Relaxed surfaces of La4Si2Os2SbO2Br (P4/nmm)

Miller indices refer to the conventional cell with roughly a = 4.2 Å, c = 29.1 Å. A slab's termination, or an adsorbate's site, needn't be the most stable one. Unless it was free, the lattice is the bulk crystal's, which may come from another functional.

A (001) slab (2 Br, 8 La, 4 O, 4 Os, 2 Sb and 4 Si atoms), relaxed in r2SCAN+rVV10:
24
Lattice="4.2197 0 0 0 4.2197 0 0 0 42.4858" pbc="T T F"
Br 3.165 3.165 7.718
La 1.055 1.055 9.275
O 3.165 1.055 10.431
O 1.055 3.165 10.431
La 3.165 3.165 11.57
Sb 1.055 1.055 13.711
La 3.165 3.165 15.283
Si 1.055 1.055 16.595
Os 3.165 1.055 17.714
Os 1.055 3.165 17.714
Si 3.165 3.165 18.902
La 1.055 1.055 19.994
La 3.165 3.165 22.492
Si 1.055 1.055 23.584
Os 3.165 1.055 24.771
Os 1.055 3.165 24.771
Si 3.165 3.165 25.891
La 1.055 1.055 27.203
Sb 3.165 3.165 28.775
La 1.055 1.055 30.916
O 3.165 1.055 32.055
O 1.055 3.165 32.055
La 3.165 3.165 33.211
Br 1.055 1.055 34.768

A (101) slab (6 Br, 24 La, 12 O, 12 Os, 6 Sb and 12 Si atoms), relaxed in r2SCAN+rVV10:
72
Lattice="4.2197 0 0 0 29.1127 0 0 0 27.8024" pbc="T T F"
La 1.055 22.764 7.995
Si 1.055 25.909 8.172
La 1.055 0.814 8.315
La 3.165 8.66 8.348
O 1.055 9.656 8.427
Os 3.165 24.861 8.379
Br 3.165 12.749 8.579
Si 1.055 3.657 9.039
Os 3.165 2.543 9.175
La 3.165 15.87 9.331
O 1.055 16.853 9.271
Sb 1.055 6.331 9.481
Sb 3.165 20.742 9.696
O 3.165 9.684 10.35
Si 3.165 23.448 10.272
La 3.165 26.837 10.336
La 1.055 10.872 10.377
Os 1.055 24.573 10.392
Si 3.165 1.064 11.012
Os 1.055 2.197 11.144
Br 1.055 14.307 11.185
La 3.165 4.605 11.35
O 3.165 17.047 11.267
La 1.055 18.189 11.257
La 1.055 21.908 12.164
La 3.165 8.245 12.282
O 1.055 9.399 12.369
Os 3.165 24.329 12.464
Si 1.055 25.488 12.614
Br 3.165 12.027 12.753
La 1.055 28.821 12.942
Os 3.165 1.997 13.248
La 3.165 15.711 13.303
O 1.055 16.924 13.315
Si 1.055 3.097 13.374
Sb 1.055 5.901 13.774
Sb 3.165 20.154 14.029
Si 3.165 22.957 14.429
O 3.165 9.13 14.487
La 1.055 10.343 14.5
Os 1.055 24.057 14.554
La 3.165 26.347 14.861
Br 1.055 14.027 15.05
Si 3.165 0.567 15.188
Os 1.055 1.726 15.338
O 3.165 16.655 15.434
La 1.055 17.809 15.521
La 3.165 4.146 15.638
La 3.165 7.866 16.545
O 1.055 9.008 16.536
La 1.055 21.45 16.453
Br 3.165 11.748 16.618
Os 3.165 23.858 16.659
Si 1.055 24.991 16.791
Os 3.165 1.481 17.41
La 3.165 15.182 17.425
Si 1.055 2.607 17.53
O 1.055 16.37 17.453
La 1.055 28.33 17.466
Sb 1.055 5.312 18.107
Sb 3.165 19.723 18.321
O 3.165 9.201 18.532
La 1.055 10.184 18.472
Os 1.055 23.512 18.627
Si 3.165 22.397 18.763
Br 1.055 13.306 19.223
Os 1.055 1.193 19.424
O 3.165 16.399 19.376
La 1.055 17.395 19.454
La 3.165 25.24 19.487
Si 3.165 0.145 19.631
La 3.165 3.291 19.807

A (112) slab (8 Br, 32 La, 16 O, 16 Os, 8 Sb and 16 Si atoms), relaxed in r2SCAN+rVV10:
96
Lattice="5.9676 0 0 0 29.4169 0 0 0 28.756" pbc="T T F"
Os 1.567 24.289 8.201
Os 4.401 24.289 8.201
Sb 0 20.161 8.538
La 2.984 18.1 8.684
La 2.984 21.877 8.879
Si 0 22.841 9.238
La 0 26.181 9.281
Br 2.984 11.672 9.488
O 1.631 16.625 9.541
O 4.337 16.625 9.541
Si 2.984 25.207 9.845
La 0 10.401 9.93
La 2.984 28.707 9.925
Br 0 13.627 10.234
Si 0 29.407 10.291
La 2.984 15.045 10.599
O 1.367 8.96 10.814
O 4.601 8.96 10.814
Sb 2.984 5.096 10.896
Si 2.984 2.497 10.986
La 0 3.525 11.015
La 0 17.278 11.041
Os 1.455 23.684 10.988
Os 4.513 23.684 10.988
Sb 2.984 19.485 11.575
Os 1.479 0.982 11.868
Os 4.489 0.982 11.868
La 0 7.38 11.895
La 0 21.004 11.91
Si 2.984 22.279 12.181
O 1.5 15.855 12.322
O 4.468 15.855 12.322
La 2.984 9.601 12.353
Si 0 24.426 12.749
Br 0 11.118 12.831
La 2.984 25.507 12.886
La 0 27.748 12.944
Br 2.984 12.952 13.118
Si 2.984 28.918 13.11
La 0 14.422 13.464
Si 0 1.806 13.618
O 1.495 8.112 13.566
O 4.473 8.112 13.566
Os 1.499 22.97 13.945
Os 4.469 22.97 13.945
La 2.984 3.043 13.994
La 2.984 16.67 13.971
Sb 0 4.609 14.166
Sb 0 18.754 14.59
Os 1.499 0.394 14.811
Os 4.469 0.394 14.811
La 2.984 6.694 14.785
La 2.984 20.321 14.762
Si 0 21.558 15.138
O 1.495 15.252 15.19
O 4.473 15.252 15.19
La 0 8.942 15.292
Br 2.984 10.412 15.638
Si 2.984 23.863 15.646
La 0 25.033 15.812
Br 0 12.246 15.925
La 2.984 27.273 15.87
Si 0 28.355 16.007
O 1.5 7.509 16.434
O 4.468 7.509 16.434
La 2.984 13.763 16.403
Si 2.984 1.085 16.574
La 0 2.36 16.846
La 0 15.984 16.861
Os 1.479 22.382 16.888
Os 4.489 22.382 16.888
Sb 2.984 3.879 17.181
La 0 6.086 17.715
La 0 19.839 17.741
Si 2.984 20.867 17.77
Os 1.455 29.097 17.768
Os 4.513 29.097 17.768
O 1.367 14.404 17.942
O 4.601 14.404 17.942
Sb 2.984 18.268 17.86
La 2.984 8.319 18.157
Br 0 9.737 18.522
Si 0 23.374 18.465
La 0 12.963 18.826
La 2.984 24.074 18.831
Si 2.984 27.574 18.911
O 1.631 6.739 19.215
O 4.337 6.739 19.215
Br 2.984 11.692 19.268
Si 0 0.523 19.518
La 0 26.6 19.475
La 2.984 1.487 19.877
La 2.984 5.264 20.072
Sb 0 3.203 20.218
Os 1.567 28.491 20.555
Os 4.401 28.491 20.555

A (113) slab (8 Br, 32 La, 16 O, 16 Os, 8 Sb and 16 Si atoms), relaxed in r2SCAN+rVV10 with the first 37 atoms held:
96
Lattice="5.9676 0 0 2.9838 30.164 0 0 0 27.4333" pbc="T T F"
Br 2.984 10.605 11.82
O 4.476 15.425 11.755
O 7.46 15.425 11.755
La 2.984 20.499 11.77
Si 2.984 1.331 12.062
Si 5.968 21.75 12.158
Br 5.968 12.476 12.401
La 5.968 2.582 12.451
O 1.492 7.656 12.465
O 4.476 7.656 12.465
La 2.984 13.872 12.835
Si 2.984 23.946 12.841
Sb 2.984 4.081 12.917
La 5.968 24.998 13.168
Os 4.476 29.985 13.155
Os 7.46 29.985 13.155
La 5.968 16.073 13.519
La 5.968 6.122 13.551
Os 4.476 22.373 13.915
Os 7.46 22.373 13.915
La 2.984 27.361 13.902
La 2.984 8.323 14.235
Sb 2.984 18.114 14.153
Si 5.968 28.413 14.229
O 1.492 14.539 14.605
O 4.476 14.539 14.605
La 5.968 19.613 14.619
Br 5.968 9.719 14.669
Si 5.968 0.445 14.912
Si 2.984 20.864 15.008
La 2.984 1.696 15.3
O 1.492 6.77 15.315
O 4.476 6.77 15.315
Br 2.984 11.59 15.25
La 5.968 12.987 15.684
Si 5.968 23.06 15.69
Sb 5.968 3.196 15.766
Sb 2.984 20.161 8.149
La 2.984 29.542 8.108
La 5.968 17.864 8.268
Br 5.968 11.432 8.644
Si 5.968 30.036 8.59
La 2.984 10.096 8.918
O 4.607 16.383 9.032
O 7.328 16.383 9.032
La 5.968 21.591 8.986
Si 5.968 2.254 9.448
Si 2.984 22.457 9.435
Br 2.984 13.332 9.506
Sb 5.968 4.865 9.618
La 2.984 3.283 9.652
O 1.614 8.62 9.73
O 4.354 8.62 9.73
La 5.968 14.73 10.011
Si 5.968 24.964 10.137
La 2.984 25.699 10.087
Os 1.504 0.679 10.259
Os 4.463 0.679 10.259
La 2.984 16.899 10.639
La 2.984 7.004 10.752
Os 4.483 23.28 10.998
Os 7.452 23.28 10.998
La 5.968 28.08 11.052
Sb 5.968 19.061 11.231
La 5.968 9.187 11.317
Si 2.984 29.234 11.353
La 2.984 24.116 16.019
Os 4.505 29.108 16.011
Os 7.43 29.108 16.011
La 2.984 15.181 16.34
La 2.984 5.299 16.486
Os 4.514 21.462 16.756
Os 7.421 21.462 16.756
Si 2.984 27.459 16.951
La 5.968 7.471 17.076
Sb 5.968 17.226 17.142
O 1.61 13.537 17.31
O 4.358 13.537 17.31
La 5.968 26.433 17.27
Br 2.984 8.854 17.53
La 2.984 18.839 17.612
Si 5.968 19.85 17.831
Si 5.968 29.759 17.817
O 1.351 5.823 18.044
O 4.617 5.823 18.044
La 2.984 12.09 18.152
La 5.968 0.517 18.277
Br 5.968 10.723 18.407
Si 2.984 22.185 18.471
Os 4.419 28.176 18.671
Os 7.516 28.176 18.671
Sb 2.984 2.186 18.754
La 5.968 4.301 18.787
Os 4.409 20.601 19.452
Os 7.527 20.601 19.452
La 5.968 22.769 19.465

A (102) slab (6 Br, 24 La, 12 O, 12 Os, 6 Sb and 12 Si atoms), relaxed in r2SCAN+rVV10 with the first 26 atoms held:
72
Lattice="4.2197 0 0 0 30.0161 0 0 0 27.7161" pbc="T T F"
Br 1.055 14.465 11.797
La 1.055 29.72 11.87
La 3.165 8.377 12.212
Si 3.165 23.488 12.242
Os 3.165 1.897 12.512
O 1.055 9.473 12.533
O 3.165 16.984 12.535
Os 1.055 24.56 12.556
Si 1.055 2.969 12.826
La 1.055 18.08 12.856
La 3.165 26.752 13.198
Br 3.165 11.992 13.271
Sb 1.055 5.732 13.636
La 1.055 21.638 13.899
Si 3.165 0.168 14.204
La 3.165 15.275 14.233
Os 1.055 1.304 14.537
O 3.165 8.88 14.558
O 1.055 16.391 14.56
Os 3.165 23.967 14.581
La 1.055 9.995 14.885
Si 1.055 25.102 14.913
La 3.165 3.633 15.219
Sb 3.165 19.538 15.482
Br 1.055 13.279 15.847
La 1.055 28.534 15.919
La 1.055 1.719 7.518
Si 3.165 24.88 8.092
La 3.165 9.304 8.446
Os 3.165 3.209 8.635
Os 1.055 25.844 8.645
La 3.165 27.783 8.642
Si 1.055 4.352 8.695
O 1.055 10.258 8.651
O 3.165 18.075 8.724
Br 3.165 13.284 9.098
La 1.055 19.051 9.067
Sb 1.055 6.9 9.517
La 1.055 23.133 9.774
Si 3.165 1.362 10.144
La 3.165 16.275 10.271
Os 1.055 2.474 10.481
O 1.055 17.38 10.517
O 3.165 10.079 10.551
Os 3.165 25.256 10.589
La 1.055 11.223 10.765
Si 1.055 26.397 10.944
La 3.165 4.842 11.1
Sb 3.165 20.708 11.283
La 3.165 7.182 16.322
Si 3.165 22.335 16.308
Os 3.165 0.753 16.523
O 1.055 8.289 16.574
O 3.165 15.63 16.555
Os 1.055 23.404 16.577
Si 1.055 1.825 16.849
La 1.055 16.696 16.946
Br 3.165 10.886 17.197
La 3.165 25.677 17.524
Sb 1.055 4.394 17.817
La 3.165 13.979 18.257
Sb 3.165 18.814 18.272
Si 3.165 29.011 18.29
Os 1.055 0.056 18.426
O 1.055 14.974 18.506
Os 3.165 23.107 18.547
O 3.165 8.036 18.568
La 1.055 8.978 18.751
La 1.055 21.128 18.857
Si 1.055 24.088 19.028
La 3.165 2.14 19.144
Br 1.055 11.868 19.986

A (102) slab (6 Br, 24 La, 12 O, 12 Os, 6 Sb and 12 Si atoms), relaxed in r2SCAN+rVV10 with the first 36 atoms held:
72
Lattice="4.2197 0 0 0 30.0161 0 0 0 29.9918" pbc="T T F"
Br 1.055 12.092 12.234
La 1.055 27.348 12.307
La 3.165 6.004 12.649
Si 3.165 21.115 12.679
Os 3.165 29.54 12.949
O 1.055 7.1 12.97
O 3.165 14.611 12.972
Os 1.055 22.187 12.993
Si 1.055 0.596 13.263
La 1.055 15.707 13.293
La 3.165 24.379 13.636
Br 3.165 9.619 13.708
Sb 1.055 3.36 14.073
La 1.055 19.265 14.336
Si 3.165 27.812 14.641
La 3.165 12.902 14.67
O 3.165 6.507 14.995
O 1.055 14.018 14.997
Os 3.165 21.594 15.018
Os 1.055 28.947 14.974
La 1.055 7.622 15.322
Si 1.055 22.729 15.351
La 3.165 1.26 15.656
Sb 3.165 17.165 15.919
Br 1.055 10.906 16.284
La 1.055 26.161 16.356
La 3.165 4.818 16.699
Si 3.165 19.929 16.729
O 1.055 5.914 17.02
O 3.165 13.424 17.022
Os 1.055 21.001 17.043
Os 3.165 28.354 16.999
La 1.055 14.521 17.343
Si 1.055 29.425 17.313
La 3.165 23.193 17.685
Br 3.165 8.432 17.758
Sb 3.165 19.796 7.72
Si 3.165 22.287 8.532
Os 1.055 23.279 9.024
O 3.165 15.766 9.134
La 3.165 25.251 9.114
La 1.055 16.811 9.366
Br 3.165 10.761 9.65
La 1.055 20.498 10.283
Si 3.165 28.95 10.456
La 3.165 14.024 10.667
O 1.055 15.091 10.934
Os 3.165 22.81 10.991
Os 1.055 29.916 10.994
O 3.165 7.682 11.084
La 3.165 1.878 11.193
La 1.055 8.797 11.309
Si 1.055 23.939 11.3
Sb 3.165 18.292 11.845
Sb 1.055 2.233 18.147
La 3.165 11.727 18.683
Si 3.165 26.601 18.691
La 1.055 18.646 18.799
O 1.055 12.843 18.908
Os 3.165 20.624 18.997
Os 1.055 27.73 19
O 3.165 5.434 19.058
La 1.055 6.501 19.325
Si 1.055 21.59 19.536
La 3.165 0.026 19.708
Br 1.055 9.763 20.341
La 3.165 3.714 20.625
O 1.055 4.758 20.858
La 1.055 25.289 20.878
Os 3.165 27.262 20.968
Si 1.055 28.254 21.46
Sb 1.055 0.728 22.271

A (102) slab (10 Br, 40 La, 20 O, 20 Os, 10 Sb and 20 Si atoms), relaxed in r2SCAN+rVV10 with the first 36 atoms held:
120
Lattice="4.2197 0 0 0 30.0161 0 0 0 38.0908" pbc="T T F"
Br 1.055 10.906 16.284
La 1.055 26.161 16.356
La 3.165 4.818 16.699
Si 3.165 19.929 16.729
O 1.055 5.914 17.02
O 3.165 13.424 17.022
Os 1.055 21.001 17.043
Os 3.165 28.354 16.999
La 1.055 14.521 17.343
Si 1.055 29.425 17.313
La 3.165 23.193 17.685
Br 3.165 8.432 17.758
Sb 1.055 2.173 18.122
La 1.055 18.078 18.385
La 3.165 11.716 18.72
Si 3.165 26.625 18.691
O 3.165 5.32 19.044
O 1.055 12.831 19.046
Os 1.055 27.76 19.023
Os 3.165 20.407 19.068
La 1.055 6.436 19.371
Si 1.055 21.543 19.4
La 3.165 0.073 19.706
Sb 3.165 15.979 19.969
Br 1.055 9.719 20.333
La 1.055 24.975 20.406
La 3.165 3.631 20.748
Si 3.165 18.742 20.778
Os 3.165 27.167 21.048
O 1.055 4.727 21.069
O 3.165 12.238 21.071
Os 1.055 19.814 21.092
La 1.055 13.334 21.392
Si 1.055 28.239 21.362
La 3.165 22.007 21.735
Br 3.165 7.246 21.807
Sb 3.165 19.812 7.708
Si 3.165 22.294 8.527
Os 1.055 23.294 9.021
La 3.165 25.262 9.049
O 3.165 15.734 9.214
La 1.055 16.773 9.447
Br 3.165 10.757 9.726
La 1.055 20.515 10.282
Si 3.165 28.788 10.384
La 3.165 13.988 10.749
Os 1.055 29.73 10.923
O 1.055 15.056 11.014
Os 3.165 22.837 10.989
La 3.165 1.738 11.122
O 3.165 7.664 11.155
Si 1.055 23.938 11.298
La 1.055 8.762 11.371
Sb 3.165 18.313 11.847
La 1.055 27.239 12.17
Br 1.055 12.021 12.357
Si 3.165 21.151 12.677
La 3.165 5.989 12.765
Os 3.165 29.412 12.928
O 3.165 14.591 13.032
Os 1.055 22.2 12.997
O 1.055 7.083 13.051
Si 1.055 0.469 13.162
La 1.055 15.707 13.376
Sb 1.055 3.296 13.592
La 3.165 24.41 13.66
Br 3.165 9.596 13.784
La 1.055 19.293 14.327
La 3.165 12.881 14.7
Si 3.165 27.764 14.665
O 3.165 6.511 15.046
O 1.055 14.006 15.025
Os 3.165 21.603 15.021
Os 1.055 28.935 14.963
La 1.055 7.655 15.377
Si 1.055 22.741 15.358
La 3.165 1.24 15.517
Sb 3.165 17.146 15.917
Sb 1.055 1.006 22.173
La 1.055 16.912 22.574
La 3.165 10.496 22.713
Si 3.165 25.426 22.733
O 1.055 11.641 23.045
O 3.165 4.146 23.066
Os 3.165 19.233 23.128
Os 1.055 26.565 23.07
La 1.055 5.271 23.39
Si 1.055 20.404 23.426
La 3.165 28.875 23.764
Br 1.055 8.556 24.307
La 1.055 23.758 24.431
Sb 3.165 14.856 24.499
La 3.165 2.445 24.715
Si 3.165 17.682 24.929
O 3.165 11.069 25.04
O 1.055 3.56 25.059
Os 3.165 25.967 25.094
Os 1.055 18.756 25.163
La 1.055 12.162 25.326
Si 1.055 27.017 25.414
Br 3.165 6.13 25.734
La 3.165 20.929 25.921
Sb 1.055 29.855 26.244
La 3.165 9.389 26.72
Si 3.165 24.23 26.793
O 1.055 10.488 26.935
La 1.055 16.413 26.969
O 3.165 3.095 27.077
Os 1.055 25.331 27.102
Os 3.165 18.437 27.168
La 1.055 4.164 27.342
Si 1.055 19.38 27.707
La 3.165 27.653 27.809
Br 1.055 7.395 28.365
La 3.165 1.378 28.644
O 1.055 2.418 28.877
La 1.055 22.905 29.042
Os 3.165 24.874 29.07
Si 1.055 25.873 29.564
Sb 1.055 28.356 30.383
